Relaxed structures: Pm-3m CoGa(110) on Fm-3m K2O(111)

8 cells of CoGa(110) on 5 of K2O(111), with [1-10] along [1-21]; the film is strained by −1.3% and −3.3% in the plane and +1.7% along its normal. The learned potential PET-MAD placed the film on the substrate, for up to three pairs of terminations. DFT then relaxed up to 6 Å on each side of the interface, with the rest of the substrate held and the rest of the film rigid, and the same atoms of each slab alone.

The interface (48 Co, 48 Ga, 50 K and 25 O atoms), relaxed in r2SCAN+rVV10:
171
Lattice="0 7.7545 0 -11.1926 -3.8772 0 0 0 44.8" pbc="T T F"
K -8.953 -2.593 7.268
K -11.191 1.284 7.268
K -6.714 1.284 7.268
K -2.237 1.284 7.268
K -4.475 5.161 7.268
O -6.715 -1.298 8.314
O -8.954 2.579 8.314
O -4.477 2.579 8.314
O 0 2.579 8.314
O -2.238 6.456 8.314
K -8.951 -0.004 9.222
K -4.474 -0.004 9.222
K -11.19 3.873 9.222
K -6.713 3.873 9.222
K -2.235 3.873 9.222
K -6.718 -1.296 11.046
K -8.957 2.581 11.046
K -4.479 2.581 11.046
K -0.002 2.581 11.046
K -2.241 6.459 11.046
O -8.951 -0.002 11.96
O -4.474 -0.002 11.96
O -11.19 3.875 11.96
O -6.713 3.875 11.96
O -2.236 3.875 11.96
K -8.954 -2.585 12.856
K -6.716 1.292 12.856
K -2.239 1.292 12.856
K -4.477 5.17 12.856
K 0 5.17 12.856
K -8.954 0 14.684
K -4.477 0 14.684
K 0 0 14.684
K -6.716 3.877 14.684
K -2.239 3.877 14.684
O -8.954 -2.585 15.598
O -6.716 1.292 15.598
O -2.239 1.292 15.598
O -4.477 5.17 15.598
O 0 5.17 15.598
K -6.716 -1.292 16.512
K -8.954 2.585 16.512
K -4.477 2.585 16.512
K 0 2.585 16.512
K -2.239 6.462 16.512
K -8.954 -2.585 18.339
K -6.716 1.292 18.339
K -2.239 1.292 18.339
K -4.477 5.17 18.339
K 0 5.17 18.339
O -6.713 -1.291 19.209
O -8.953 2.587 19.208
O -4.477 2.586 19.21
O -0.002 2.587 19.207
O -2.241 6.463 19.209
K -8.949 0.001 20.149
K -4.474 0.006 20.156
K -0.004 -0.001 20.151
K -6.708 3.88 20.154
K -2.246 3.88 20.154
K -6.72 -1.284 22.043
K -8.96 2.597 22.027
K -0.006 2.597 22.021
K -2.246 6.47 22.046
K -4.481 2.588 22.061
O -8.959 0.007 22.764
O -4.483 0.002 22.782
O -0.006 0.008 22.767
O -6.725 3.882 22.779
O -2.24 3.882 22.779
K -8.973 -2.56 23.965
K -11.181 1.317 23.97
K -6.753 1.319 23.985
K -2.204 1.321 23.986
K -4.481 5.2 23.996
Ga -8.698 -0.528 26.935
Ga -5.903 3.343 26.95
Ga -0.299 7.226 26.935
Ga -5.892 -0.542 26.965
Ga -3.106 -0.541 26.965
Ga -8.692 3.33 26.976
Ga -3.094 3.343 26.95
Ga -0.306 3.331 26.979
Co -10.093 -2.476 27.282
Co -7.299 -2.471 27.275
Co -10.097 1.401 27.282
Co -7.294 1.397 27.292
Co -4.499 1.407 27.273
Co -1.703 1.397 27.292
Co -4.498 5.273 27.295
Co -1.699 5.283 27.275
Ga -8.695 -2.474 29.196
Co -10.095 -0.537 29.239
Co -7.297 -0.537 29.239
Co -4.499 -0.538 29.239
Co -1.701 -0.537 29.239
Ga -8.698 1.4 29.202
Ga -5.894 1.402 29.199
Ga -3.104 1.402 29.199
Ga -0.299 1.399 29.202
Co -10.095 3.34 29.238
Co -7.297 3.339 29.239
Co -4.499 3.341 29.239
Co -1.701 3.339 29.239
Ga -5.902 5.278 29.201
Ga -3.095 5.278 29.201
Ga -0.303 5.28 29.196
Ga -8.696 -0.538 31.23
Ga -5.898 -0.537 31.23
Ga -3.099 -0.538 31.23
Ga -8.696 3.34 31.229
Ga -5.898 3.34 31.23
Ga -3.1 3.34 31.23
Ga -0.301 3.34 31.229
Ga -0.302 7.217 31.23
Co -10.094 -2.476 31.257
Co -7.298 -2.476 31.257
Co -10.096 1.401 31.257
Co -7.297 1.401 31.256
Co -4.499 1.401 31.257
Co -1.701 1.402 31.257
Co -4.499 5.279 31.256
Co -1.7 5.278 31.257
Ga -8.696 -2.476 33.293
Co -10.095 -0.538 33.266
Co -7.297 -0.538 33.266
Co -4.499 -0.538 33.266
Co -1.701 -0.538 33.266
Ga -8.696 1.401 33.293
Ga -5.898 1.401 33.293
Ga -3.1 1.401 33.293
Ga -0.302 1.401 33.293
Co -10.095 3.34 33.266
Co -7.297 3.34 33.266
Co -4.499 3.34 33.266
Co -1.701 3.34 33.266
Ga -5.898 5.278 33.293
Ga -3.1 5.278 33.293
Ga -0.302 5.278 33.293
Co -10.096 -2.478 35.273
Co -7.298 -2.478 35.273
Ga -8.697 -0.539 35.316
Ga -5.899 -0.539 35.316
Ga -3.1 -0.539 35.316
Co -10.096 1.399 35.273
Co -7.298 1.399 35.273
Co -4.499 1.399 35.273
Co -1.701 1.399 35.273
Ga -8.697 3.338 35.316
Ga -5.899 3.338 35.316
Ga -3.1 3.338 35.316
Ga -0.302 3.338 35.316
Co -4.499 5.277 35.273
Co -1.701 5.277 35.273
Ga -0.302 7.215 35.316
Co -10.096 -0.537 37.223
Co -7.297 -0.537 37.223
Co -4.499 -0.537 37.223
Co -1.701 -0.537 37.223
Co -10.096 3.34 37.223
Co -7.297 3.34 37.223
Co -4.499 3.34 37.223
Co -1.701 3.34 37.223
Ga -8.697 -2.475 37.567
Ga -8.697 1.402 37.567
Ga -5.899 1.402 37.567
Ga -3.101 1.402 37.567
Ga -0.303 1.402 37.567
Ga -5.899 5.279 37.567
Ga -3.101 5.279 37.567
Ga -0.303 5.279 37.567

The strained slab of Pm-3m CoGa(110) alone (48 Co and 48 Ga atoms), relaxed in r2SCAN+rVV10:
96
Lattice="0 7.7545 0 -11.1926 -3.8772 0 0 0 24" pbc="T T F"
Ga -8.697 -0.534 6.703
Ga -5.899 -0.533 6.704
Ga -3.101 -0.533 6.703
Ga -8.697 3.344 6.703
Ga -5.898 3.344 6.703
Ga -3.101 3.344 6.703
Ga -0.304 3.344 6.709
Ga -0.302 7.22 6.703
Co -10.096 -2.473 7.046
Co -7.297 -2.473 7.045
Co -10.095 1.404 7.046
Co -7.297 1.405 7.045
Co -4.499 1.405 7.046
Co -1.702 1.404 7.046
Co -4.499 5.282 7.046
Co -1.702 5.282 7.046
Ga -8.697 -2.474 8.953
Co -10.096 -0.536 8.995
Co -7.297 -0.536 8.996
Co -4.499 -0.535 8.997
Co -1.701 -0.535 8.997
Ga -8.696 1.403 8.953
Ga -5.898 1.403 8.953
Ga -3.1 1.404 8.953
Ga -0.302 1.403 8.954
Co -10.095 3.341 8.995
Co -7.297 3.342 8.996
Co -4.499 3.342 8.996
Co -1.7 3.342 8.995
Ga -5.898 5.281 8.953
Ga -3.1 5.281 8.953
Ga -0.302 5.281 8.953
Co -10.094 -2.472 11.002
Co -7.297 -2.473 11.002
Ga -8.696 -0.534 10.975
Ga -5.897 -0.534 10.976
Ga -3.1 -0.534 10.975
Co -10.095 1.405 11.002
Co -7.297 1.405 11.002
Co -4.498 1.405 11.002
Co -1.7 1.405 11.003
Ga -8.696 3.343 10.974
Ga -5.898 3.343 10.975
Ga -3.099 3.344 10.975
Ga -0.301 3.344 10.976
Co -4.498 5.282 11.002
Co -1.7 5.282 11.002
Ga -0.301 7.221 10.976
Ga -8.695 -2.472 13.022
Co -10.094 -0.533 12.996
Co -7.296 -0.533 12.996
Co -4.498 -0.533 12.996
Co -1.7 -0.533 12.996
Ga -8.695 1.405 13.022
Ga -5.897 1.405 13.022
Ga -3.099 1.405 13.022
Ga -0.301 1.405 13.022
Co -10.094 3.344 12.996
Co -7.296 3.344 12.996
Co -4.498 3.344 12.996
Co -1.7 3.344 12.996
Ga -5.897 5.283 13.022
Ga -3.099 5.283 13.022
Ga -0.301 5.283 13.022
Co -10.095 -2.474 15.003
Co -7.297 -2.474 15.003
Ga -8.696 -0.535 15.046
Ga -5.898 -0.535 15.046
Ga -3.1 -0.535 15.046
Co -10.095 1.404 15.003
Co -7.297 1.404 15.003
Co -4.498 1.404 15.003
Co -1.7 1.403 15.003
Ga -8.696 3.342 15.046
Ga -5.898 3.342 15.046
Ga -3.1 3.342 15.046
Ga -0.301 3.342 15.046
Co -4.498 5.281 15.003
Co -1.7 5.281 15.003
Ga -0.301 7.22 15.046
Co -10.095 -0.533 16.953
Co -7.297 -0.533 16.953
Co -4.498 -0.533 16.953
Co -1.7 -0.533 16.953
Co -10.095 3.344 16.953
Co -7.297 3.344 16.953
Co -4.498 3.344 16.953
Co -1.7 3.344 16.953
Ga -8.696 -2.471 17.297
Ga -8.696 1.406 17.297
Ga -5.898 1.406 17.297
Ga -3.1 1.406 17.297
Ga -0.302 1.406 17.297
Ga -5.898 5.284 17.297
Ga -3.1 5.284 17.297
Ga -0.302 5.284 17.297
